Relaxed structures from a DFT study of an adlayer of atomic Al on Al-terminated Ni2Al3(10-11)

They can include metastable forms and reference structures, such as a clean host or a free molecule. Learned potentials proposed many of the starting structures, and made any amorphous part.

A slab (Al61Ni30), relaxed in rev-vdW-DF2 with the first 50 atoms held:
91
Lattice="11.7163 0 0 -5.5533 10.3166 0 0 0 22.5" pbc="T T F"
Al 5.361 1.13 6
Al 1.908 3.193 6
Al -1.546 5.256 6
Al 6.716 7.32 6
Al 3.262 9.383 6
Al 2.685 0.572 6.107
Al 8.154 1.882 6.054
Al -0.769 2.635 6.107
Al 4.7 3.946 6.054
Al 7.493 4.698 6.107
Al 1.246 6.009 6.054
Al 4.039 6.762 6.107
Al -2.208 8.072 6.054
Al 0.585 8.825 6.107
Al 6.055 10.136 6.054
Ni 9.837 0.777 7.418
Ni 6.383 2.841 7.418
Ni 2.929 4.904 7.418
Ni -0.524 6.967 7.418
Ni -3.978 9.031 7.418
Ni 7.162 0.221 7.528
Ni 3.708 2.284 7.528
Ni 0.254 4.348 7.528
Ni -3.2 6.411 7.528
Ni 5.063 8.474 7.528
Al 2.598 0.427 8.839
Al -0.856 2.49 8.839
Al 7.407 4.553 8.839
Al 3.953 6.617 8.839
Al 0.499 8.68 8.839
Al 5.391 1.179 8.892
Al 8.184 1.932 8.946
Al 1.937 3.243 8.892
Al 4.73 3.995 8.946
Al -1.517 5.306 8.892
Al 1.276 6.059 8.946
Al 6.746 7.369 8.892
Al -2.178 8.122 8.946
Al 3.292 9.433 8.892
Al 6.085 10.185 8.946
Ni 7.074 0.074 10.257
Ni 3.62 2.138 10.257
Ni 0.166 4.201 10.257
Ni -3.287 6.264 10.257
Ni 4.975 8.328 10.257
Ni 0.945 1.582 10.366
Ni 9.207 3.645 10.366
Ni 5.753 5.708 10.366
Ni 2.299 7.771 10.366
Ni -1.155 9.835 10.366
Al 8.104 1.798 11.645
Al 4.641 3.88 11.635
Al -2.237 7.989 11.636
Al 6.005 10.051 11.646
Al 2.618 0.44 11.704
Al -0.839 2.519 11.724
Al 7.409 4.577 11.704
Al 1.181 5.899 11.682
Al 5.405 1.241 11.76
Al 1.968 3.268 11.755
Al -1.509 5.346 11.755
Al 3.997 6.673 11.763
Al 6.794 7.411 11.76
Al 0.527 8.746 11.762
Al 3.313 9.469 11.787
Ni 2.191 7.59 13.109
Ni 0.839 1.398 13.192
Ni 6.431 2.954 13.248
Ni 9.095 3.464 13.192
Ni 2.952 4.975 13.214
Ni 5.628 5.521 13.242
Ni -0.472 7.022 13.214
Ni -3.9 9.126 13.248
Ni -1.26 9.636 13.242
Ni 9.883 0.852 13.263
Al 2.755 0.703 14.44
Al 7.995 1.632 14.424
Al 1.805 3.248 14.442
Al 4.482 3.622 14.392
Al 7.575 4.821 14.44
Al -1.451 5.192 14.442
Al -2.389 7.728 14.393
Al 5.912 9.878 14.425
Al 5.422 1.079 14.452
Al -0.773 2.628 14.503
Al 6.643 7.349 14.452
Al 3.248 9.356 14.51
Al 1.182 5.902 14.639
Al 3.997 6.704 14.615
Al 0.556 8.761 14.614
Al 2.235 7.664 16.31

A slab (Al61Ni30), relaxed in rev-vdW-DF2 with the first 50 atoms held:
91
Lattice="11.7163 0 0 -5.5533 10.3166 0 0 0 22.5" pbc="T T F"
Al 5.361 1.13 6
Al 1.908 3.193 6
Al -1.546 5.256 6
Al 6.716 7.32 6
Al 3.262 9.383 6
Al 2.685 0.572 6.107
Al 8.154 1.882 6.054
Al -0.769 2.635 6.107
Al 4.7 3.946 6.054
Al 7.493 4.698 6.107
Al 1.246 6.009 6.054
Al 4.039 6.762 6.107
Al -2.208 8.072 6.054
Al 0.585 8.825 6.107
Al 6.055 10.136 6.054
Ni 9.837 0.777 7.418
Ni 6.383 2.841 7.418
Ni 2.929 4.904 7.418
Ni -0.524 6.967 7.418
Ni -3.978 9.031 7.418
Ni 7.162 0.221 7.528
Ni 3.708 2.284 7.528
Ni 0.254 4.348 7.528
Ni -3.2 6.411 7.528
Ni 5.063 8.474 7.528
Al 2.598 0.427 8.839
Al -0.856 2.49 8.839
Al 7.407 4.553 8.839
Al 3.953 6.617 8.839
Al 0.499 8.68 8.839
Al 5.391 1.179 8.892
Al 8.184 1.932 8.946
Al 1.937 3.243 8.892
Al 4.73 3.995 8.946
Al -1.517 5.306 8.892
Al 1.276 6.059 8.946
Al 6.746 7.369 8.892
Al -2.178 8.122 8.946
Al 3.292 9.433 8.892
Al 6.085 10.185 8.946
Ni 7.074 0.074 10.257
Ni 3.62 2.138 10.257
Ni 0.166 4.201 10.257
Ni -3.287 6.264 10.257
Ni 4.975 8.328 10.257
Ni 0.945 1.582 10.366
Ni 9.207 3.645 10.366
Ni 5.753 5.708 10.366
Ni 2.299 7.771 10.366
Ni -1.155 9.835 10.366
Al 8.123 1.792 11.638
Al 1.181 5.939 11.638
Al 2.627 0.475 11.746
Al -0.846 2.503 11.703
Al 4.649 3.861 11.66
Al 7.425 4.573 11.714
Al 3.962 6.643 11.714
Al -2.28 7.975 11.694
Al 0.506 8.695 11.704
Al 6.003 10.025 11.694
Al 5.436 1.222 11.751
Al 1.953 3.303 11.751
Al -1.492 5.342 11.776
Al 6.769 7.408 11.786
Al 3.311 9.472 11.775
Ni 0.85 1.426 13.15
Ni 9.096 3.439 13.188
Ni 5.654 5.542 13.2
Ni 2.171 7.575 13.189
Ni -3.927 9.117 13.166
Ni -1.247 9.678 13.15
Ni 9.922 0.849 13.295
Ni 6.443 2.92 13.263
Ni 2.972 4.993 13.262
Ni -0.501 7.076 13.296
Al 5.263 1.157 14.433
Al 7.969 1.54 14.4
Al -0.694 2.756 14.439
Al 1.979 3.119 14.433
Al 1.034 5.683 14.401
Al 0.657 8.948 14.439
Al 4.58 3.744 14.455
Al 7.52 4.742 14.478
Al -1.646 5.301 14.467
Al 4.064 6.804 14.479
Al 6.725 7.337 14.528
Al 3.349 9.316 14.466
Al 2.635 0.487 14.641
Al -2.286 7.994 14.642
Al 6.024 10.031 14.643
Al -3.983 9.021 16.373

A slab (Al61Ni30), relaxed in rev-vdW-DF2 with the first 50 atoms held:
91
Lattice="11.7163 0 0 -5.5533 10.3166 0 0 0 22.5" pbc="T T F"
Al 5.361 1.13 6
Al 1.908 3.193 6
Al -1.546 5.256 6
Al 6.716 7.32 6
Al 3.262 9.383 6
Al 2.685 0.572 6.107
Al 8.154 1.882 6.054
Al -0.769 2.635 6.107
Al 4.7 3.946 6.054
Al 7.493 4.698 6.107
Al 1.246 6.009 6.054
Al 4.039 6.762 6.107
Al -2.208 8.072 6.054
Al 0.585 8.825 6.107
Al 6.055 10.136 6.054
Ni 9.837 0.777 7.418
Ni 6.383 2.841 7.418
Ni 2.929 4.904 7.418
Ni -0.524 6.967 7.418
Ni -3.978 9.031 7.418
Ni 7.162 0.221 7.528
Ni 3.708 2.284 7.528
Ni 0.254 4.348 7.528
Ni -3.2 6.411 7.528
Ni 5.063 8.474 7.528
Al 2.598 0.427 8.839
Al -0.856 2.49 8.839
Al 7.407 4.553 8.839
Al 3.953 6.617 8.839
Al 0.499 8.68 8.839
Al 5.391 1.179 8.892
Al 8.184 1.932 8.946
Al 1.937 3.243 8.892
Al 4.73 3.995 8.946
Al -1.517 5.306 8.892
Al 1.276 6.059 8.946
Al 6.746 7.369 8.892
Al -2.178 8.122 8.946
Al 3.292 9.433 8.892
Al 6.085 10.185 8.946
Ni 7.074 0.074 10.257
Ni 3.62 2.138 10.257
Ni 0.166 4.201 10.257
Ni -3.287 6.264 10.257
Ni 4.975 8.328 10.257
Ni 0.945 1.582 10.366
Ni 9.207 3.645 10.366
Ni 5.753 5.708 10.366
Ni 2.299 7.771 10.366
Ni -1.155 9.835 10.366
Al 8.101 1.796 11.641
Al 4.648 3.859 11.641
Al 1.188 5.933 11.638
Al 6.014 10.049 11.638
Al 2.611 0.449 11.709
Al -0.847 2.501 11.697
Al 3.957 6.628 11.696
Al -2.27 7.97 11.691
Al 0.512 8.702 11.709
Al 5.412 1.22 11.766
Al 1.955 3.288 11.768
Al 7.439 4.607 11.757
Al -1.484 5.335 11.797
Al 6.751 7.414 11.795
Al 3.319 9.472 11.768
Ni 0.826 1.413 13.189
Ni 9.096 3.452 13.157
Ni 5.636 5.519 13.157
Ni -0.47 7.072 13.23
Ni 2.206 7.588 13.188
Ni -3.91 9.126 13.229
Ni -1.262 9.657 13.207
Ni 9.902 0.848 13.264
Ni 6.431 2.919 13.273
Ni 2.961 4.995 13.264
Al 8.018 1.629 14.423
Al -0.741 2.747 14.431
Al 4.539 3.706 14.423
Al 1.038 5.739 14.406
Al 4.122 6.842 14.43
Al 5.912 9.823 14.403
Al 2.697 0.624 14.474
Al 5.351 1.113 14.463
Al 1.896 3.178 14.467
Al -1.632 5.294 14.532
Al 6.791 7.261 14.532
Al 0.621 8.863 14.475
Al 3.251 9.367 14.466
Al 7.478 4.675 14.597
Al -2.292 7.929 14.617
Al -3.262 6.306 16.416

A slab (Al63Ni30), relaxed in rev-vdW-DF2 with the first 50 atoms held:
93
Lattice="11.7163 0 0 -5.5533 10.3166 0 0 0 22.5" pbc="T T F"
Al 5.361 1.13 6
Al 1.908 3.193 6
Al -1.546 5.256 6
Al 6.716 7.32 6
Al 3.262 9.383 6
Al 2.685 0.572 6.107
Al 8.154 1.882 6.054
Al -0.769 2.635 6.107
Al 4.7 3.946 6.054
Al 7.493 4.698 6.107
Al 1.246 6.009 6.054
Al 4.039 6.762 6.107
Al -2.208 8.072 6.054
Al 0.585 8.825 6.107
Al 6.055 10.136 6.054
Ni 9.837 0.777 7.418
Ni 6.383 2.841 7.418
Ni 2.929 4.904 7.418
Ni -0.524 6.967 7.418
Ni -3.978 9.031 7.418
Ni 7.162 0.221 7.528
Ni 3.708 2.284 7.528
Ni 0.254 4.348 7.528
Ni -3.2 6.411 7.528
Ni 5.063 8.474 7.528
Al 2.598 0.427 8.839
Al -0.856 2.49 8.839
Al 7.407 4.553 8.839
Al 3.953 6.617 8.839
Al 0.499 8.68 8.839
Al 5.391 1.179 8.892
Al 8.184 1.932 8.946
Al 1.937 3.243 8.892
Al 4.73 3.995 8.946
Al -1.517 5.306 8.892
Al 1.276 6.059 8.946
Al 6.746 7.369 8.892
Al -2.178 8.122 8.946
Al 3.292 9.433 8.892
Al 6.085 10.185 8.946
Ni 7.074 0.074 10.257
Ni 3.62 2.138 10.257
Ni 0.166 4.201 10.257
Ni -3.287 6.264 10.257
Ni 4.975 8.328 10.257
Ni 0.945 1.582 10.366
Ni 9.207 3.645 10.366
Ni 5.753 5.708 10.366
Ni 2.299 7.771 10.366
Ni -1.155 9.835 10.366
Al 8.101 1.809 11.648
Al -2.245 8 11.642
Al 2.632 0.468 11.734
Al -0.842 2.547 11.748
Al 1.971 3.294 11.731
Al 4.648 3.847 11.677
Al 7.419 4.553 11.702
Al 1.187 5.92 11.68
Al 6.795 7.401 11.739
Al 0.507 8.696 11.709
Al 3.293 9.493 11.749
Al 5.985 10.026 11.69
Al 5.421 1.21 11.817
Al -1.508 5.366 11.762
Al 3.989 6.682 11.752
Ni 0.83 1.416 13.088
Ni 2.971 5.005 13.145
Ni 5.666 5.554 13.149
Ni 9.899 0.847 13.241
Ni 9.097 3.446 13.238
Ni 2.207 7.598 13.19
Ni -3.941 9.103 13.219
Ni -1.268 9.654 13.233
Ni 6.436 2.938 13.287
Ni -0.454 7.064 13.287
Al 7.959 1.517 14.4
Al 1.869 3.217 14.371
Al 7.569 4.858 14.425
Al -1.453 5.193 14.445
Al 6.55 7.413 14.41
Al -2.434 7.721 14.391
Al 0.695 8.974 14.435
Al 3.448 9.268 14.411
Al 2.634 0.535 14.527
Al 4.612 3.849 14.529
Al 5.27 1.183 14.59
Al -0.787 2.601 14.607
Al 1.162 5.859 14.602
Al 3.995 6.64 14.666
Al 6.036 10.073 14.657
Al 0.91 1.563 16.38
Al 2.874 4.86 16.381
Al 3.529 2.231 16.472

A slab (Al63Ni30), relaxed in rev-vdW-DF2 with the first 50 atoms held:
93
Lattice="11.7163 0 0 -5.5533 10.3166 0 0 0 22.5" pbc="T T F"
Al 5.361 1.13 6
Al 1.908 3.193 6
Al -1.546 5.256 6
Al 6.716 7.32 6
Al 3.262 9.383 6
Al 2.685 0.572 6.107
Al 8.154 1.882 6.054
Al -0.769 2.635 6.107
Al 4.7 3.946 6.054
Al 7.493 4.698 6.107
Al 1.246 6.009 6.054
Al 4.039 6.762 6.107
Al -2.208 8.072 6.054
Al 0.585 8.825 6.107
Al 6.055 10.136 6.054
Ni 9.837 0.777 7.418
Ni 6.383 2.841 7.418
Ni 2.929 4.904 7.418
Ni -0.524 6.967 7.418
Ni -3.978 9.031 7.418
Ni 7.162 0.221 7.528
Ni 3.708 2.284 7.528
Ni 0.254 4.348 7.528
Ni -3.2 6.411 7.528
Ni 5.063 8.474 7.528
Al 2.598 0.427 8.839
Al -0.856 2.49 8.839
Al 7.407 4.553 8.839
Al 3.953 6.617 8.839
Al 0.499 8.68 8.839
Al 5.391 1.179 8.892
Al 8.184 1.932 8.946
Al 1.937 3.243 8.892
Al 4.73 3.995 8.946
Al -1.517 5.306 8.892
Al 1.276 6.059 8.946
Al 6.746 7.369 8.892
Al -2.178 8.122 8.946
Al 3.292 9.433 8.892
Al 6.085 10.185 8.946
Ni 7.074 0.074 10.257
Ni 3.62 2.138 10.257
Ni 0.166 4.201 10.257
Ni -3.287 6.264 10.257
Ni 4.975 8.328 10.257
Ni 0.945 1.582 10.366
Ni 9.207 3.645 10.366
Ni 5.753 5.708 10.366
Ni 2.299 7.771 10.366
Ni -1.155 9.835 10.366
Al 8.093 1.78 11.638
Al 4.647 3.873 11.638
Al 6.016 10.054 11.638
Al 2.609 0.454 11.709
Al -0.826 2.528 11.738
Al 7.426 4.598 11.738
Al -1.489 5.353 11.742
Al 1.199 5.917 11.656
Al 3.972 6.639 11.709
Al -2.266 7.987 11.656
Al 5.397 1.23 11.757
Al 1.966 3.272 11.804
Al 6.758 7.409 11.804
Al 0.54 8.75 11.76
Al 3.334 9.462 11.757
Ni 9.081 3.434 13.096
Ni -0.468 7.061 13.138
Ni 0.814 1.41 13.216
Ni 2.992 5 13.243
Ni 5.664 5.511 13.216
Ni 2.196 7.592 13.187
Ni -3.924 9.131 13.243
Ni -1.264 9.658 13.188
Ni 9.88 0.838 13.255
Ni 6.417 2.907 13.255
Al 2.736 0.678 14.447
Al 5.428 1.035 14.442
Al 4.495 3.617 14.398
Al -1.579 5.202 14.39
Al 4.108 6.857 14.447
Al 3.147 9.397 14.441
Al 5.862 9.799 14.398
Al 8.038 1.688 14.451
Al 1.128 5.82 14.479
Al -2.318 7.878 14.479
Al -0.839 2.62 14.564
Al 1.844 3.221 14.565
Al 7.513 4.629 14.564
Al 6.771 7.277 14.565
Al 0.516 8.709 14.679
Al 0.086 4.237 16.413
Al -3.218 6.208 16.413
Al -0.587 6.864 16.381

A slab (Al63Ni30), relaxed in rev-vdW-DF2 with the first 50 atoms held:
93
Lattice="11.7163 0 0 -5.5533 10.3166 0 0 0 22.5" pbc="T T F"
Al 5.361 1.13 6
Al 1.908 3.193 6
Al -1.546 5.256 6
Al 6.716 7.32 6
Al 3.262 9.383 6
Al 2.685 0.572 6.107
Al 8.154 1.882 6.054
Al -0.769 2.635 6.107
Al 4.7 3.946 6.054
Al 7.493 4.698 6.107
Al 1.246 6.009 6.054
Al 4.039 6.762 6.107
Al -2.208 8.072 6.054
Al 0.585 8.825 6.107
Al 6.055 10.136 6.054
Ni 9.837 0.777 7.418
Ni 6.383 2.841 7.418
Ni 2.929 4.904 7.418
Ni -0.524 6.967 7.418
Ni -3.978 9.031 7.418
Ni 7.162 0.221 7.528
Ni 3.708 2.284 7.528
Ni 0.254 4.348 7.528
Ni -3.2 6.411 7.528
Ni 5.063 8.474 7.528
Al 2.598 0.427 8.839
Al -0.856 2.49 8.839
Al 7.407 4.553 8.839
Al 3.953 6.617 8.839
Al 0.499 8.68 8.839
Al 5.391 1.179 8.892
Al 8.184 1.932 8.946
Al 1.937 3.243 8.892
Al 4.73 3.995 8.946
Al -1.517 5.306 8.892
Al 1.276 6.059 8.946
Al 6.746 7.369 8.892
Al -2.178 8.122 8.946
Al 3.292 9.433 8.892
Al 6.085 10.185 8.946
Ni 7.074 0.074 10.257
Ni 3.62 2.138 10.257
Ni 0.166 4.201 10.257
Ni -3.287 6.264 10.257
Ni 4.975 8.328 10.257
Ni 0.945 1.582 10.366
Ni 9.207 3.645 10.366
Ni 5.753 5.708 10.366
Ni 2.299 7.771 10.366
Ni -1.155 9.835 10.366
Al 4.636 3.869 11.647
Al 6.019 10.043 11.647
Al 2.601 0.435 11.699
Al 8.088 1.772 11.697
Al -0.83 2.517 11.72
Al 7.418 4.588 11.72
Al 1.196 5.91 11.682
Al 3.958 6.623 11.699
Al -2.271 7.981 11.682
Al 0.526 8.725 11.711
Al 5.404 1.237 11.754
Al 1.963 3.269 11.816
Al -1.49 5.351 11.757
Al 6.756 7.404 11.816
Al 3.337 9.472 11.754
Ni 9.107 3.478 13.066
Ni 0.835 1.396 13.19
Ni 5.642 5.523 13.19
Ni -0.452 7.089 13.178
Ni 2.206 7.614 13.189
Ni -1.249 9.678 13.189
Ni 9.883 0.867 13.251
Ni 6.441 2.924 13.251
Ni 2.966 5.013 13.28
Ni -3.9 9.114 13.28
Al 2.765 0.703 14.431
Al 5.496 1.083 14.435
Al 4.515 3.643 14.411
Al -1.527 5.29 14.404
Al 4.117 6.895 14.431
Al 3.157 9.48 14.435
Al 5.877 9.829 14.411
Al -0.776 2.656 14.509
Al 7.515 4.702 14.51
Al 0.579 8.814 14.515
Al 1.837 3.223 14.577
Al 1.127 5.896 14.584
Al 6.776 7.272 14.577
Al -2.251 7.914 14.584
Al 8.151 1.877 14.683
Al 9.233 3.687 16.457
Al 0.143 4.332 16.46
Al -3.161 6.306 16.46

A slab (Al63Ni30), relaxed in rev-vdW-DF2 with the first 50 atoms held:
93
Lattice="11.7163 0 0 -5.5533 10.3166 0 0 0 22.5" pbc="T T F"
Al 5.361 1.13 6
Al 1.908 3.193 6
Al -1.546 5.256 6
Al 6.716 7.32 6
Al 3.262 9.383 6
Al 2.685 0.572 6.107
Al 8.154 1.882 6.054
Al -0.769 2.635 6.107
Al 4.7 3.946 6.054
Al 7.493 4.698 6.107
Al 1.246 6.009 6.054
Al 4.039 6.762 6.107
Al -2.208 8.072 6.054
Al 0.585 8.825 6.107
Al 6.055 10.136 6.054
Ni 9.837 0.777 7.418
Ni 6.383 2.841 7.418
Ni 2.929 4.904 7.418
Ni -0.524 6.967 7.418
Ni -3.978 9.031 7.418
Ni 7.162 0.221 7.528
Ni 3.708 2.284 7.528
Ni 0.254 4.348 7.528
Ni -3.2 6.411 7.528
Ni 5.063 8.474 7.528
Al 2.598 0.427 8.839
Al -0.856 2.49 8.839
Al 7.407 4.553 8.839
Al 3.953 6.617 8.839
Al 0.499 8.68 8.839
Al 5.391 1.179 8.892
Al 8.184 1.932 8.946
Al 1.937 3.243 8.892
Al 4.73 3.995 8.946
Al -1.517 5.306 8.892
Al 1.276 6.059 8.946
Al 6.746 7.369 8.892
Al -2.178 8.122 8.946
Al 3.292 9.433 8.892
Al 6.085 10.185 8.946
Ni 7.074 0.074 10.257
Ni 3.62 2.138 10.257
Ni 0.166 4.201 10.257
Ni -3.287 6.264 10.257
Ni 4.975 8.328 10.257
Ni 0.945 1.582 10.366
Ni 9.207 3.645 10.366
Ni 5.753 5.708 10.366
Ni 2.299 7.771 10.366
Ni -1.155 9.835 10.366
Al 8.099 1.789 11.636
Al -2.243 7.998 11.641
Al 6.004 10.045 11.64
Al 2.631 0.478 11.746
Al -0.851 2.503 11.697
Al 4.637 3.856 11.663
Al 7.427 4.573 11.683
Al 1.189 5.921 11.659
Al 3.972 6.658 11.731
Al 6.794 7.415 11.745
Al 5.408 1.221 11.798
Al 1.956 3.293 11.757
Al -1.504 5.344 11.756
Al 0.525 8.726 11.754
Al 3.31 9.465 11.787
Ni 5.686 5.548 13.137
Ni 0.814 1.386 13.161
Ni 6.456 2.937 13.199
Ni 9.095 3.447 13.166
Ni 2.97 4.998 13.213
Ni -0.492 7.034 13.215
Ni 2.185 7.577 13.182
Ni -3.905 9.118 13.244
Ni -1.267 9.677 13.236
Ni 9.877 0.851 13.275
Al 7.961 1.606 14.411
Al -0.735 2.706 14.444
Al 1.908 3.137 14.436
Al 7.53 4.747 14.446
Al 6.724 7.314 14.433
Al -2.348 7.802 14.43
Al 5.908 9.858 14.421
Al 4.658 3.791 14.468
Al -1.57 5.224 14.452
Al 1.045 5.749 14.507
Al 4.12 6.757 14.543
Al 3.251 9.349 14.517
Al 2.643 0.569 14.586
Al 5.338 1.165 14.575
Al 0.557 8.828 14.578
Al 2.937 4.883 16.227
Al 2.195 7.539 16.276
Al 3.602 2.268 16.415

A slab (Al65Ni30), relaxed in rev-vdW-DF2 with the first 50 atoms held:
95
Lattice="11.7163 0 0 -5.5533 10.3166 0 0 0 22.5" pbc="T T F"
Al 5.361 1.13 6
Al 1.908 3.193 6
Al -1.546 5.256 6
Al 6.716 7.32 6
Al 3.262 9.383 6
Al 2.685 0.572 6.107
Al 8.154 1.882 6.054
Al -0.769 2.635 6.107
Al 4.7 3.946 6.054
Al 7.493 4.698 6.107
Al 1.246 6.009 6.054
Al 4.039 6.762 6.107
Al -2.208 8.072 6.054
Al 0.585 8.825 6.107
Al 6.055 10.136 6.054
Ni 9.837 0.777 7.418
Ni 6.383 2.841 7.418
Ni 2.929 4.904 7.418
Ni -0.524 6.967 7.418
Ni -3.978 9.031 7.418
Ni 7.162 0.221 7.528
Ni 3.708 2.284 7.528
Ni 0.254 4.348 7.528
Ni -3.2 6.411 7.528
Ni 5.063 8.474 7.528
Al 2.598 0.427 8.839
Al -0.856 2.49 8.839
Al 7.407 4.553 8.839
Al 3.953 6.617 8.839
Al 0.499 8.68 8.839
Al 5.391 1.179 8.892
Al 8.184 1.932 8.946
Al 1.937 3.243 8.892
Al 4.73 3.995 8.946
Al -1.517 5.306 8.892
Al 1.276 6.059 8.946
Al 6.746 7.369 8.892
Al -2.178 8.122 8.946
Al 3.292 9.433 8.892
Al 6.085 10.185 8.946
Ni 7.074 0.074 10.257
Ni 3.62 2.138 10.257
Ni 0.166 4.201 10.257
Ni -3.287 6.264 10.257
Ni 4.975 8.328 10.257
Ni 0.945 1.582 10.366
Ni 9.207 3.645 10.366
Ni 5.753 5.708 10.366
Ni 2.299 7.771 10.366
Ni -1.155 9.835 10.366
Al 8.114 1.803 11.645
Al 5.435 1.221 11.742
Al -0.841 2.512 11.711
Al 1.941 3.293 11.739
Al 4.622 3.832 11.68
Al 7.43 4.577 11.704
Al 1.178 5.913 11.683
Al 3.961 6.65 11.707
Al 6.784 7.42 11.729
Al -2.243 7.987 11.659
Al 0.515 8.725 11.744
Al 6.007 10.053 11.659
Al 2.645 0.49 11.768
Al -1.502 5.34 11.818
Al 3.317 9.476 11.779
Ni 5.639 5.528 13.069
Ni 2.203 7.613 13.133
Ni 0.851 1.414 13.188
Ni 6.405 2.943 13.237
Ni 9.105 3.476 13.206
Ni 2.972 4.955 13.2
Ni -3.93 9.122 13.178
Ni -1.259 9.672 13.223
Ni 9.884 0.881 13.269
Ni -0.439 7.04 13.256
Al 5.219 1.222 14.426
Al 7.942 1.613 14.412
Al 2.028 3.13 14.417
Al 6.674 7.309 14.367
Al -0.697 2.723 14.468
Al 7.49 4.713 14.478
Al 4.008 6.684 14.486
Al -2.303 7.878 14.478
Al 3.285 9.382 14.489
Al 5.949 9.976 14.514
Al -1.525 5.266 14.599
Al 1.193 5.834 14.617
Al 0.587 8.876 14.584
Al 2.617 0.479 14.7
Al 4.653 3.904 14.678
Al 2.222 7.691 16.364
Al -4.028 8.964 16.416
Al 5.739 5.652 16.476
Al -3.316 6.306 16.466
Al 4.936 8.28 16.498

A slab (Al65Ni30), relaxed in rev-vdW-DF2 with the first 50 atoms held:
95
Lattice="11.7163 0 0 -5.5533 10.3166 0 0 0 22.5" pbc="T T F"
Al 5.361 1.13 6
Al 1.908 3.193 6
Al -1.546 5.256 6
Al 6.716 7.32 6
Al 3.262 9.383 6
Al 2.685 0.572 6.107
Al 8.154 1.882 6.054
Al -0.769 2.635 6.107
Al 4.7 3.946 6.054
Al 7.493 4.698 6.107
Al 1.246 6.009 6.054
Al 4.039 6.762 6.107
Al -2.208 8.072 6.054
Al 0.585 8.825 6.107
Al 6.055 10.136 6.054
Ni 9.837 0.777 7.418
Ni 6.383 2.841 7.418
Ni 2.929 4.904 7.418
Ni -0.524 6.967 7.418
Ni -3.978 9.031 7.418
Ni 7.162 0.221 7.528
Ni 3.708 2.284 7.528
Ni 0.254 4.348 7.528
Ni -3.2 6.411 7.528
Ni 5.063 8.474 7.528
Al 2.598 0.427 8.839
Al -0.856 2.49 8.839
Al 7.407 4.553 8.839
Al 3.953 6.617 8.839
Al 0.499 8.68 8.839
Al 5.391 1.179 8.892
Al 8.184 1.932 8.946
Al 1.937 3.243 8.892
Al 4.73 3.995 8.946
Al -1.517 5.306 8.892
Al 1.276 6.059 8.946
Al 6.746 7.369 8.892
Al -2.178 8.122 8.946
Al 3.292 9.433 8.892
Al 6.085 10.185 8.946
Ni 7.074 0.074 10.257
Ni 3.62 2.138 10.257
Ni 0.166 4.201 10.257
Ni -3.287 6.264 10.257
Ni 4.975 8.328 10.257
Ni 0.945 1.582 10.366
Ni 9.207 3.645 10.366
Ni 5.753 5.708 10.366
Ni 2.299 7.771 10.366
Ni -1.155 9.835 10.366
Al 4.653 3.856 11.648
Al 2.624 0.448 11.725
Al 8.095 1.802 11.651
Al -0.85 2.52 11.717
Al 1.969 3.297 11.727
Al 7.414 4.569 11.706
Al 1.184 5.929 11.652
Al 3.997 6.685 11.738
Al -2.259 7.981 11.683
Al 0.524 8.722 11.742
Al 3.31 9.501 11.736
Al 6.001 10.019 11.707
Al 5.403 1.21 11.822
Al -1.496 5.345 11.773
Al 6.791 7.407 11.751
Ni 0.837 1.421 13.101
Ni 2.986 5.012 13.137
Ni 2.232 7.624 13.131
Ni 9.092 3.462 13.21
Ni 5.635 5.546 13.168
Ni -0.49 7.05 13.197
Ni -1.241 9.646 13.201
Ni 9.901 0.846 13.254
Ni 6.446 2.919 13.262
Ni -3.936 9.112 13.276
Al 7.995 1.572 14.431
Al 1.895 3.216 14.365
Al 6.588 7.388 14.432
Al 3.401 9.293 14.412
Al 2.688 0.574 14.5
Al -0.776 2.624 14.523
Al 4.592 3.755 14.462
Al 7.508 4.811 14.454
Al -1.547 5.232 14.485
Al 1.192 5.915 14.476
Al 5.351 1.098 14.602
Al -2.357 7.871 14.586
Al 0.63 8.792 14.607
Al 3.982 6.671 14.665
Al 6.035 10.098 14.704
Al 2.937 4.85 16.403
Al -0.551 6.989 16.36
Al 0.938 1.584 16.496
Al 3.615 2.184 16.472
Al 0.228 4.311 16.475
